Relaxed structures: Pbam Ru5Si3(010) on Fm-3m NaBr(100)

4 cells of Ru5Si3(010) on 5 of NaBr(100), with [001] along [011]; the film is strained by +3.7% and −0.5% in the plane and −1.2% along its normal. The learned potential PET-MAD placed the film on the substrate, for up to three pairs of terminations. DFT then relaxed up to 6 Å on each side of the interface, with the rest of the substrate held and the rest of the film rigid, and the same atoms of each slab alone.

The interface (35 Br, 35 Na, 60 Ru and 36 Si atoms), relaxed in r2SCAN+rVV10:
166
Lattice="4.165 0 0 0 20.8248 0 0 0 48" pbc="T T F"
Br 2.084 2.077 7.426
Br 2.084 6.242 7.426
Br 2.084 10.407 7.426
Br 2.084 14.572 7.426
Br 2.084 18.737 7.426
Na 0.003 4.162 7.555
Na 0.003 8.327 7.555
Na 0.003 12.492 7.555
Na 0.003 16.657 7.555
Na 0.003 20.822 7.555
Na 2.091 2.085 10.417
Na 2.091 6.25 10.417
Na 2.091 10.415 10.417
Na 2.091 14.58 10.417
Na 2.091 18.745 10.417
Br 0 4.162 10.454
Br 0 8.327 10.454
Br 0 12.492 10.454
Br 0 16.657 10.454
Br 0 20.822 10.454
Na 0 0 13.387
Br 2.083 2.083 13.387
Na 0 4.165 13.387
Br 2.083 6.247 13.387
Na 0 8.33 13.387
Br 2.083 10.412 13.387
Na 0 12.495 13.387
Br 2.083 14.577 13.387
Na 0 16.66 13.387
Br 2.083 18.742 13.387
Br 0 0 16.332
Na 2.083 2.083 16.332
Br 0 4.165 16.332
Na 2.083 6.247 16.332
Br 0 8.33 16.332
Na 2.083 10.412 16.332
Br 0 12.495 16.332
Na 2.083 14.577 16.332
Br 0 16.66 16.332
Na 2.083 18.742 16.332
Na 0 0 19.277
Br 2.083 2.083 19.277
Na 0 4.165 19.277
Br 2.083 6.247 19.277
Na 0 8.33 19.277
Br 2.083 10.412 19.277
Na 0 12.495 19.277
Br 2.083 14.577 19.277
Na 0 16.66 19.277
Br 2.083 18.742 19.277
Na 2.07 10.415 22.086
Na 2.07 2.129 22.193
Na 2.07 6.291 22.16
Br 4.152 8.332 22.168
Br 4.152 12.473 22.197
Na 2.069 14.508 22.177
Na 2.07 18.714 22.183
Br 4.152 0.012 22.299
Br 4.152 4.217 22.279
Br 4.152 16.608 22.284
Br 2.057 10.336 24.893
Br 2.054 2.292 25.114
Br 2.056 6.55 25.1
Br 2.056 14.251 25.118
Br 2.054 18.63 25.085
Na 4.139 8.462 25.194
Na 4.135 16.515 25.347
Na 4.134 0.026 25.353
Na 4.136 4.363 25.409
Na 4.138 12.269 25.358
Ru 2.047 7.573 27.737
Ru 2.046 2.734 27.757
Si 2.047 10.979 27.766
Ru 2.047 13.429 27.76
Ru 2.044 18.461 27.765
Si 2.046 0.168 27.853
Si 2.044 5.192 27.861
Si 2.043 15.954 27.854
Ru 4.13 11.533 28.611
Ru 4.128 0.832 28.676
Ru 4.126 16.537 28.669
Ru 4.127 5.825 28.803
Si 4.129 8.287 28.901
Si 4.128 3.213 28.976
Si 4.128 13.848 29.001
Si 4.127 18.916 28.99
Ru 2.045 9.612 29.671
Ru 2.045 4.37 30.026
Ru 2.044 14.917 29.965
Ru 2.045 20.066 29.975
Ru 2.045 1.826 30.334
Ru 2.044 6.994 30.308
Ru 2.047 12.27 30.28
Ru 2.043 17.489 30.336
Si 4.128 11.095 31.038
Si 4.127 0.723 31.157
Si 4.127 5.975 31.232
Si 4.126 16.35 31.154
Ru 4.127 8.684 31.337
Ru 4.127 3.517 31.441
Ru 4.128 13.931 31.439
Ru 4.127 19.135 31.435
Ru 2.044 10.429 32.445
Ru 2.044 0.047 32.542
Si 2.045 2.607 32.533
Ru 2.045 5.258 32.536
Si 2.045 7.881 32.483
Si 2.045 13.025 32.507
Ru 2.046 15.67 32.549
Si 2.045 18.253 32.53
Ru 4.127 1.784 33.559
Ru 4.127 6.99 33.559
Ru 4.127 12.196 33.559
Ru 4.127 17.402 33.559
Si 4.127 4.559 33.775
Si 4.127 9.766 33.775
Si 4.127 14.972 33.775
Si 4.127 20.178 33.775
Ru 2.044 3.474 34.684
Ru 2.044 8.68 34.684
Ru 2.044 13.886 34.684
Ru 2.044 19.092 34.684
Ru 2.047 0.871 35.126
Ru 2.047 6.077 35.126
Ru 2.047 11.284 35.126
Ru 2.047 16.49 35.126
Si 4.13 1.952 36.037
Si 4.13 7.158 36.037
Si 4.13 12.364 36.037
Si 4.13 17.571 36.037
Ru 4.127 4.38 36.197
Ru 4.127 9.587 36.197
Ru 4.127 14.793 36.197
Ru 4.127 19.999 36.197
Si 2.044 0.017 37.316
Si 2.044 5.223 37.316
Si 2.044 10.43 37.316
Si 2.044 15.636 37.316
Ru 2.045 2.679 37.395
Ru 2.045 7.886 37.395
Ru 2.045 13.092 37.395
Ru 2.045 18.298 37.395
Ru 4.126 0.929 38.321
Ru 4.126 6.136 38.321
Ru 4.126 11.342 38.321
Ru 4.126 16.548 38.321
Si 4.127 3.487 38.445
Si 4.127 8.693 38.445
Si 4.127 13.899 38.445
Si 4.127 19.106 38.445
Ru 2.043 4.555 39.597
Ru 2.043 9.761 39.597
Ru 2.043 14.967 39.597
Ru 2.043 20.174 39.597
Ru 2.046 1.833 39.982
Ru 2.046 7.04 39.982
Ru 2.046 12.246 39.982
Ru 2.046 17.452 39.982
Si 4.124 0.202 40.634
Ru 4.127 2.856 40.643
Si 4.124 5.409 40.634
Ru 4.127 8.062 40.643
Si 4.124 10.615 40.634
Ru 4.127 13.268 40.643
Si 4.124 15.821 40.634
Ru 4.127 18.474 40.643

The strained slab of Pbam Ru5Si3(010) alone (60 Ru and 36 Si atoms), relaxed in r2SCAN+rVV10:
96
Lattice="4.165 0 0 0 20.8248 0 0 0 25.92" pbc="T T F"
Si 2.041 0.174 6.5
Si 2.041 5.38 6.5
Si 2.04 10.586 6.5
Si 2.041 15.792 6.499
Ru 2.04 2.739 6.567
Ru 2.04 7.944 6.567
Ru 2.04 13.151 6.567
Ru 2.04 18.356 6.567
Ru 4.123 0.852 7.39
Ru 4.123 6.056 7.39
Ru 4.123 11.264 7.39
Ru 4.123 16.468 7.39
Si 4.123 3.243 7.73
Si 4.123 8.447 7.729
Si 4.123 13.655 7.73
Si 4.123 18.859 7.729
Ru 2.04 4.439 8.663
Ru 2.04 9.645 8.662
Ru 2.041 14.851 8.663
Ru 2.04 20.058 8.662
Ru 2.041 1.822 9.066
Ru 2.041 7.029 9.066
Ru 2.041 12.235 9.066
Ru 2.041 17.441 9.066
Si 4.123 0.7 9.866
Si 4.123 5.907 9.866
Si 4.123 11.112 9.866
Si 4.123 16.319 9.866
Ru 4.123 3.488 10.162
Ru 4.123 8.694 10.161
Ru 4.123 13.9 10.162
Ru 4.123 19.106 10.161
Ru 2.041 0.021 11.272
Si 2.041 2.616 11.264
Ru 2.041 5.227 11.272
Si 2.041 7.823 11.264
Ru 2.041 10.433 11.272
Si 2.041 13.029 11.264
Ru 2.041 15.64 11.272
Si 2.041 18.235 11.264
Ru 4.123 1.767 12.308
Ru 4.123 6.973 12.308
Ru 4.123 12.179 12.308
Ru 4.123 17.385 12.308
Si 4.123 4.542 12.523
Si 4.123 9.749 12.523
Si 4.123 14.955 12.523
Si 4.123 20.161 12.523
Ru 2.04 3.457 13.433
Ru 2.04 8.663 13.433
Ru 2.04 13.869 13.433
Ru 2.04 19.075 13.433
Ru 2.043 0.854 13.874
Ru 2.043 6.06 13.874
Ru 2.043 11.267 13.874
Ru 2.043 16.473 13.874
Si 4.126 1.935 14.785
Si 4.126 7.141 14.785
Si 4.126 12.347 14.785
Si 4.126 17.554 14.785
Ru 4.123 4.363 14.946
Ru 4.123 9.57 14.946
Ru 4.123 14.776 14.946
Ru 4.123 19.982 14.946
Si 2.04 0 16.064
Ru 2.041 2.662 16.143
Si 2.04 5.206 16.064
Ru 2.041 7.868 16.143
Si 2.04 10.412 16.064
Ru 2.041 13.075 16.143
Si 2.04 15.619 16.064
Ru 2.041 18.281 16.143
Ru 4.122 0.912 17.069
Ru 4.122 6.119 17.069
Ru 4.122 11.325 17.069
Ru 4.122 16.531 17.069
Si 4.123 3.47 17.194
Si 4.123 8.676 17.194
Si 4.123 13.882 17.194
Si 4.123 19.088 17.194
Ru 2.039 4.538 18.346
Ru 2.039 9.744 18.346
Ru 2.039 14.95 18.346
Ru 2.039 20.157 18.346
Ru 2.041 1.816 18.73
Ru 2.041 7.022 18.73
Ru 2.041 12.229 18.73
Ru 2.041 17.435 18.73
Si 4.12 0.185 19.382
Ru 4.122 2.839 19.391
Si 4.12 5.391 19.382
Ru 4.122 8.045 19.391
Si 4.12 10.598 19.382
Ru 4.122 13.251 19.391
Si 4.12 15.804 19.382
Ru 4.122 18.457 19.391

The interface (35 Br, 35 Na, 60 Ru and 36 Si atoms), relaxed in r2SCAN+rVV10:
166
Lattice="4.165 0 0 0 20.8248 0 0 0 48" pbc="T T F"
Br 2.084 2.077 7.36
Br 2.084 6.242 7.36
Br 2.084 10.407 7.36
Br 2.084 14.572 7.36
Br 2.084 18.737 7.36
Na 0.003 4.162 7.489
Na 0.003 8.327 7.489
Na 0.003 12.492 7.489
Na 0.003 16.657 7.489
Na 0.003 20.822 7.489
Na 2.091 2.085 10.351
Br 0 4.162 10.388
Na 2.091 6.25 10.351
Br 0 8.327 10.388
Na 2.091 10.415 10.351
Br 0 12.492 10.388
Na 2.091 14.58 10.351
Br 0 16.657 10.388
Na 2.091 18.745 10.351
Br 0 20.822 10.388
Na 0 0 13.321
Br 2.083 2.083 13.321
Na 0 4.165 13.321
Br 2.083 6.247 13.321
Na 0 8.33 13.321
Br 2.083 10.412 13.321
Na 0 12.495 13.321
Br 2.083 14.577 13.321
Na 0 16.66 13.321
Br 2.083 18.742 13.321
Br 0 0 16.266
Na 2.083 2.083 16.266
Br 0 4.165 16.266
Na 2.083 6.247 16.266
Br 0 8.33 16.266
Na 2.083 10.412 16.266
Br 0 12.495 16.266
Na 2.083 14.577 16.266
Br 0 16.66 16.266
Na 2.083 18.742 16.266
Na 0 0 19.211
Br 2.083 2.083 19.211
Na 0 4.165 19.211
Br 2.083 6.247 19.211
Na 0 8.33 19.211
Br 2.083 10.412 19.211
Na 0 12.495 19.211
Br 2.083 14.577 19.211
Na 0 16.66 19.211
Br 2.083 18.742 19.211
Na 2.096 6.22 22.014
Na 2.097 2.115 22.118
Br 0.014 4.148 22.106
Br 0.014 8.32 22.092
Na 2.096 10.357 22.119
Na 2.096 18.773 22.143
Br 0.014 0.011 22.214
Br 0.014 12.469 22.246
Na 2.096 14.541 22.17
Br 0.014 16.65 22.301
Br 2.107 6.213 24.787
Br 2.109 2.288 25.034
Br 2.107 10.132 25.037
Na 0.026 8.132 25.098
Br 2.109 18.936 25.101
Na 0.027 4.298 25.221
Br 2.11 14.447 25.179
Na 0.029 0.209 25.35
Na 0.029 12.265 25.332
Na 0.031 16.715 25.393
Ru 2.128 13.828 27.804
Ru 2.128 19.005 27.808
Ru 2.128 3.447 27.869
Si 2.129 6.056 27.926
Ru 2.127 8.699 27.854
Si 2.129 0.831 28.01
Si 2.129 11.308 27.989
Si 2.129 16.475 28.019
Ru 0.045 2.435 28.637
Ru 0.045 7.657 28.589
Ru 0.045 12.857 28.65
Ru 0.045 18.055 28.662
Ru 0.046 5.161 28.917
Ru 0.046 15.557 28.936
Ru 0.046 20.762 28.923
Ru 0.046 10.369 28.951
Si 2.129 4.153 30.074
Si 2.129 9.343 30.086
Si 2.129 14.531 30.072
Si 2.129 19.748 30.064
Ru 2.129 1.598 30.243
Ru 2.128 6.815 30.203
Ru 2.129 12.026 30.25
Ru 2.129 17.228 30.251
Ru 0.046 3.314 31.141
Ru 0.046 8.506 31.148
Ru 0.046 18.933 31.147
Si 0.047 0.652 31.217
Si 0.046 5.872 31.2
Si 0.047 11.06 31.224
Ru 0.046 13.727 31.158
Si 0.047 16.264 31.223
Ru 2.129 5.057 32.32
Ru 2.129 10.242 32.334
Ru 2.129 15.46 32.332
Ru 2.129 20.665 32.33
Si 2.128 2.645 32.582
Si 2.128 7.822 32.566
Si 2.128 13.05 32.585
Si 2.128 18.26 32.589
Ru 0.045 1.513 33.414
Ru 0.045 6.719 33.414
Ru 0.045 11.926 33.414
Ru 0.045 17.132 33.414
Ru 0.048 4.117 33.856
Ru 0.048 9.323 33.856
Ru 0.048 14.529 33.856
Ru 0.048 19.735 33.856
Si 2.131 5.198 34.767
Si 2.131 10.404 34.767
Si 2.131 15.61 34.767
Si 2.131 20.816 34.767
Ru 2.129 2.426 34.983
Ru 2.129 7.632 34.983
Ru 2.129 12.838 34.983
Ru 2.129 18.044 34.983
Ru 0.045 0.701 36.028
Si 0.045 3.294 36.026
Ru 0.045 5.907 36.028
Si 0.045 8.5 36.026
Ru 0.045 11.113 36.028
Si 0.045 13.706 36.026
Ru 0.045 16.319 36.028
Si 0.045 18.913 36.026
Ru 2.128 4.161 37.095
Ru 2.128 9.367 37.095
Ru 2.128 14.573 37.095
Ru 2.128 19.78 37.095
Si 2.129 1.372 37.398
Si 2.129 6.579 37.398
Si 2.129 11.785 37.398
Si 2.129 16.991 37.398
Ru 0.047 2.502 38.212
Ru 0.047 7.708 38.212
Ru 0.047 12.914 38.212
Ru 0.047 18.12 38.212
Ru 0.046 5.116 38.611
Ru 0.046 10.322 38.611
Ru 0.046 15.528 38.611
Ru 0.046 20.735 38.611
Si 2.129 3.912 39.518
Si 2.129 9.118 39.518
Si 2.129 14.325 39.518
Si 2.129 19.531 39.518
Ru 2.128 1.498 39.858
Ru 2.128 6.704 39.858
Ru 2.128 11.91 39.858
Ru 2.128 17.116 39.858
Ru 0.045 3.439 40.732
Ru 0.045 8.646 40.732
Ru 0.045 13.852 40.732
Ru 0.045 19.058 40.732
Si 0.045 0.846 40.763
Si 0.045 6.052 40.763
Si 0.045 11.258 40.763
Si 0.045 16.464 40.763

The strained slab of Pbam Ru5Si3(010) alone (60 Ru and 36 Si atoms), relaxed in r2SCAN+rVV10:
96
Lattice="4.165 0 0 0 20.8248 0 0 0 25.92" pbc="T T F"
Si 2.146 0.893 6.527
Ru 2.146 3.501 6.498
Si 2.146 6.099 6.527
Ru 2.146 8.707 6.498
Si 2.146 11.305 6.527
Ru 2.146 13.914 6.498
Si 2.146 16.512 6.527
Ru 2.146 19.12 6.498
Ru 0.063 2.429 7.261
Ru 0.063 7.636 7.261
Ru 0.063 12.842 7.261
Ru 0.063 18.048 7.261
Ru 0.063 5.143 7.561
Ru 0.063 10.349 7.561
Ru 0.063 15.555 7.561
Ru 0.063 20.762 7.561
Si 2.146 4.124 8.711
Si 2.146 9.33 8.711
Si 2.146 14.537 8.711
Si 2.146 19.743 8.711
Ru 2.146 1.58 8.848
Ru 2.146 6.786 8.848
Ru 2.146 11.992 8.848
Ru 2.146 17.199 8.848
Si 0.064 0.643 9.83
Ru 0.063 3.288 9.783
Si 0.064 5.849 9.83
Ru 0.063 8.494 9.783
Si 0.064 11.055 9.83
Ru 0.063 13.7 9.783
Si 0.064 16.261 9.83
Ru 0.063 18.906 9.783
Ru 2.146 5.035 10.954
Ru 2.146 10.241 10.954
Ru 2.146 15.448 10.954
Ru 2.146 20.654 10.954
Si 2.145 2.616 11.196
Si 2.145 7.822 11.196
Si 2.145 13.028 11.196
Si 2.145 18.235 11.196
Ru 0.062 1.497 12.037
Ru 0.062 6.703 12.037
Ru 0.062 11.909 12.037
Ru 0.062 17.116 12.037
Ru 0.065 4.101 12.479
Ru 0.065 9.307 12.479
Ru 0.065 14.513 12.479
Ru 0.065 19.719 12.479
Si 2.148 5.181 13.39
Si 2.148 10.388 13.39
Si 2.148 15.594 13.39
Si 2.148 20.8 13.39
Ru 2.145 2.409 13.606
Ru 2.145 7.616 13.606
Ru 2.145 12.822 13.606
Ru 2.145 18.028 13.606
Si 0.061 3.278 14.649
Si 0.061 8.484 14.649
Si 0.061 13.69 14.649
Si 0.061 18.896 14.649
Ru 0.062 0.684 14.651
Ru 0.062 5.891 14.651
Ru 0.062 11.097 14.651
Ru 0.062 16.303 14.651
Ru 2.145 4.145 15.718
Ru 2.145 9.351 15.718
Ru 2.145 14.557 15.718
Ru 2.145 19.763 15.718
Si 2.146 1.356 16.021
Si 2.146 6.562 16.021
Si 2.146 11.768 16.021
Si 2.146 16.975 16.021
Ru 0.063 2.486 16.834
Ru 0.063 7.692 16.834
Ru 0.063 12.898 16.834
Ru 0.063 18.104 16.834
Ru 0.062 5.1 17.234
Ru 0.062 10.306 17.234
Ru 0.062 15.512 17.234
Ru 0.062 20.718 17.234
Si 2.146 3.896 18.141
Si 2.146 9.102 18.141
Si 2.146 14.308 18.141
Si 2.146 19.515 18.141
Ru 2.145 1.482 18.481
Ru 2.145 6.688 18.481
Ru 2.145 11.894 18.481
Ru 2.145 17.1 18.481
Si 0.061 0.829 19.386
Ru 0.061 3.423 19.355
Si 0.061 6.035 19.386
Ru 0.061 8.629 19.355
Si 0.061 11.242 19.386
Ru 0.061 13.835 19.355
Si 0.061 16.448 19.386
Ru 0.061 19.042 19.355

The interface (35 Br, 35 Na, 60 Ru and 36 Si atoms), relaxed in r2SCAN+rVV10:
166
Lattice="4.165 0 0 0 20.8248 0 0 0 48" pbc="T T F"
Br 2.084 2.077 7.338
Br 2.084 6.242 7.338
Br 2.084 10.407 7.338
Br 2.084 14.572 7.338
Br 2.084 18.737 7.338
Na 0.003 4.162 7.467
Na 0.003 8.327 7.467
Na 0.003 12.492 7.467
Na 0.003 16.657 7.467
Na 0.003 20.822 7.467
Na 2.091 2.085 10.329
Na 2.091 6.25 10.329
Na 2.091 10.415 10.329
Na 2.091 14.58 10.329
Na 2.091 18.745 10.329
Br 0 4.162 10.366
Br 0 8.327 10.366
Br 0 12.492 10.366
Br 0 16.657 10.366
Br 0 20.822 10.366
Na 0 0 13.298
Br 2.083 2.083 13.298
Na 0 4.165 13.298
Br 2.083 6.247 13.298
Na 0 8.33 13.298
Br 2.083 10.412 13.298
Na 0 12.495 13.298
Br 2.083 14.577 13.298
Na 0 16.66 13.298
Br 2.083 18.742 13.298
Br 0 0 16.244
Na 2.083 2.083 16.244
Br 0 4.165 16.244
Na 2.083 6.247 16.244
Br 0 8.33 16.244
Na 2.083 10.412 16.244
Br 0 12.495 16.244
Na 2.083 14.577 16.244
Br 0 16.66 16.244
Na 2.083 18.742 16.244
Na 0 0 19.189
Br 2.083 2.083 19.189
Na 0 4.165 19.189
Br 2.083 6.247 19.189
Na 0 8.33 19.189
Br 2.083 10.412 19.189
Na 0 12.495 19.189
Br 2.083 14.577 19.189
Na 0 16.66 19.189
Br 2.083 18.742 19.189
Na 2.087 2.104 21.95
Br 0.003 0.006 22.07
Br 0.004 4.185 22.089
Na 2.087 6.202 22.096
Na 2.086 10.373 22.1
Na 2.085 14.618 22.115
Na 2.085 18.808 22.094
Br 0.003 8.296 22.195
Br 0.002 12.499 22.226
Br 0.002 16.708 22.221
Br 2.085 2.12 24.688
Br 2.083 10.242 25.029
Na 0.002 0.231 25.109
Br 2.084 6.009 25.061
Br 2.083 14.725 25.062
Br 2.084 19.099 25.055
Na 0.002 3.992 25.232
Na 0.001 8.176 25.29
Na 0 12.492 25.265
Na 0.001 16.861 25.302
Si 2.082 2.062 27.727
Ru 2.082 9.947 27.732
Ru 2.082 15.137 27.725
Ru 2.082 4.667 27.837
Si 2.082 7.332 27.794
Si 2.082 12.506 27.806
Si 2.082 17.67 27.799
Ru 2.082 20.259 27.756
Si 4.164 0.294 28.632
Ru 4.164 2.828 28.75
Si 4.164 5.534 28.692
Si 4.164 10.719 28.685
Si 4.164 15.907 28.676
Ru 0 8.066 28.755
Ru 4.164 13.266 28.767
Ru 4.164 18.431 28.791
Ru 2.081 1.141 29.939
Si 2.082 3.627 30.04
Ru 2.081 6.431 29.978
Si 2.082 8.922 30.01
Ru 2.081 11.592 29.969
Si 2.082 14.107 30.018
Ru 2.081 16.759 29.98
Si 2.082 19.267 30.037
Ru 4.164 4.658 30.917
Ru 4.164 9.87 30.929
Ru 4.164 15.067 30.929
Ru 4.164 20.276 30.904
Ru 4.164 2.057 31.388
Ru 4.164 7.266 31.404
Ru 4.164 12.47 31.407
Ru 4.164 17.671 31.407
Si 2.08 1.013 32.391
Si 2.08 6.215 32.403
Si 2.08 11.423 32.41
Si 2.08 16.631 32.417
Ru 2.081 3.768 32.497
Ru 2.081 8.973 32.496
Ru 2.081 14.182 32.502
Ru 2.081 19.389 32.498
Ru 4.162 0.301 33.588
Si 0 2.904 33.582
Ru 4.162 5.507 33.588
Si 0 8.11 33.582
Ru 4.162 10.713 33.588
Si 0 13.316 33.582
Ru 4.162 15.919 33.588
Si 0 18.523 33.582
Ru 2.082 2.018 34.653
Ru 2.082 7.224 34.653
Ru 2.082 12.43 34.653
Ru 2.082 17.636 34.653
Si 2.082 4.793 34.868
Si 2.082 9.999 34.868
Si 2.082 15.206 34.868
Si 2.082 20.412 34.868
Ru 4.163 3.708 35.778
Ru 4.163 8.914 35.778
Ru 4.163 14.12 35.778
Ru 4.163 19.326 35.778
Ru 0 1.094 36.221
Ru 0 6.3 36.221
Ru 0 11.506 36.221
Ru 0 16.713 36.221
Si 2.083 2.176 37.13
Si 2.083 7.382 37.13
Si 2.083 12.589 37.13
Si 2.083 17.795 37.13
Ru 2.082 4.65 37.389
Ru 2.082 9.856 37.389
Ru 2.082 15.062 37.389
Ru 2.082 20.269 37.389
Ru 0 2.88 38.344
Ru 0 8.086 38.344
Ru 0 13.292 38.344
Ru 0 18.498 38.344
Si 4.164 0.2 38.378
Si 4.164 5.407 38.378
Si 4.164 10.613 38.378
Si 4.164 15.819 38.378
Ru 2.082 1.266 39.6
Ru 2.082 6.472 39.6
Ru 2.082 11.678 39.6
Ru 2.082 16.885 39.6
Si 2.078 3.709 39.755
Si 2.078 8.915 39.755
Si 2.078 14.122 39.755
Si 2.078 19.328 39.755
Ru 4.158 4.648 40.563
Ru 4.158 9.854 40.563
Ru 4.158 15.06 40.563
Ru 4.158 20.266 40.563
Ru 0.001 2.098 40.736
Ru 0.001 7.304 40.736
Ru 0.001 12.511 40.736
Ru 0.001 17.717 40.736

The strained slab of Pbam Ru5Si3(010) alone (60 Ru and 36 Si atoms), relaxed in r2SCAN+rVV10:
96
Lattice="4.165 0 0 0 20.8248 0 0 0 26.88" pbc="T T F"
Si 2.078 2.061 6.922
Si 2.078 7.267 6.922
Si 2.078 12.474 6.922
Si 2.078 17.68 6.922
Ru 2.078 4.614 7.044
Ru 2.078 9.82 7.044
Ru 2.078 15.027 7.044
Ru 2.078 20.233 7.044
Si 4.161 0.317 7.907
Ru 4.161 2.849 7.947
Si 4.161 5.523 7.907
Ru 4.161 8.055 7.947
Si 4.161 10.729 7.907
Ru 4.161 13.261 7.947
Si 4.161 15.935 7.907
Ru 4.161 18.468 7.947
Ru 2.078 1.179 9.154
Ru 2.078 6.385 9.154
Ru 2.078 11.591 9.154
Ru 2.078 16.797 9.154
Si 2.078 3.63 9.269
Si 2.078 8.836 9.269
Si 2.078 14.042 9.269
Si 2.078 19.248 9.269
Ru 4.161 4.658 10.135
Ru 4.161 9.864 10.135
Ru 4.161 15.071 10.135
Ru 4.161 20.277 10.135
Ru 4.161 2.07 10.596
Ru 4.161 7.276 10.596
Ru 4.161 12.482 10.596
Ru 4.161 17.688 10.596
Si 2.078 1.012 11.597
Si 2.078 6.219 11.597
Si 2.078 11.425 11.597
Si 2.078 16.631 11.597
Ru 2.079 3.776 11.719
Ru 2.079 8.982 11.719
Ru 2.079 14.188 11.719
Ru 2.079 19.394 11.719
Ru 4.159 0.307 12.79
Si 4.162 2.91 12.785
Ru 4.159 5.513 12.79
Si 4.162 8.116 12.785
Ru 4.159 10.719 12.79
Si 4.162 13.322 12.785
Ru 4.159 15.925 12.79
Si 4.162 18.529 12.785
Ru 2.079 2.023 13.855
Ru 2.079 7.23 13.855
Ru 2.079 12.436 13.855
Ru 2.079 17.642 13.855
Si 2.079 4.799 14.071
Si 2.079 10.005 14.071
Si 2.079 15.211 14.071
Si 2.079 20.418 14.071
Ru 4.16 3.713 14.981
Ru 4.16 8.92 14.981
Ru 4.16 14.126 14.981
Ru 4.16 19.332 14.981
Ru 4.162 1.1 15.424
Ru 4.162 6.306 15.424
Ru 4.162 11.512 15.424
Ru 4.162 16.718 15.424
Si 2.08 2.182 16.333
Si 2.08 7.388 16.333
Si 2.08 12.595 16.333
Si 2.08 17.801 16.333
Ru 2.079 4.656 16.591
Ru 2.079 9.862 16.591
Ru 2.079 15.068 16.591
Ru 2.079 20.274 16.591
Ru 4.162 2.886 17.546
Ru 4.162 8.092 17.546
Ru 4.162 13.298 17.546
Ru 4.162 18.504 17.546
Si 4.161 0.206 17.581
Si 4.161 5.412 17.581
Si 4.161 10.619 17.581
Si 4.161 15.825 17.581
Ru 2.079 1.272 18.803
Ru 2.079 6.478 18.803
Ru 2.079 11.684 18.803
Ru 2.079 16.891 18.803
Si 2.075 3.715 18.957
Si 2.075 8.921 18.957
Si 2.075 14.128 18.957
Si 2.075 19.334 18.957
Ru 4.156 4.654 19.766
Ru 4.156 9.86 19.766
Ru 4.156 15.066 19.766
Ru 4.156 20.272 19.766
Ru 4.164 2.104 19.938
Ru 4.164 7.31 19.938
Ru 4.164 12.516 19.938
Ru 4.164 17.723 19.938
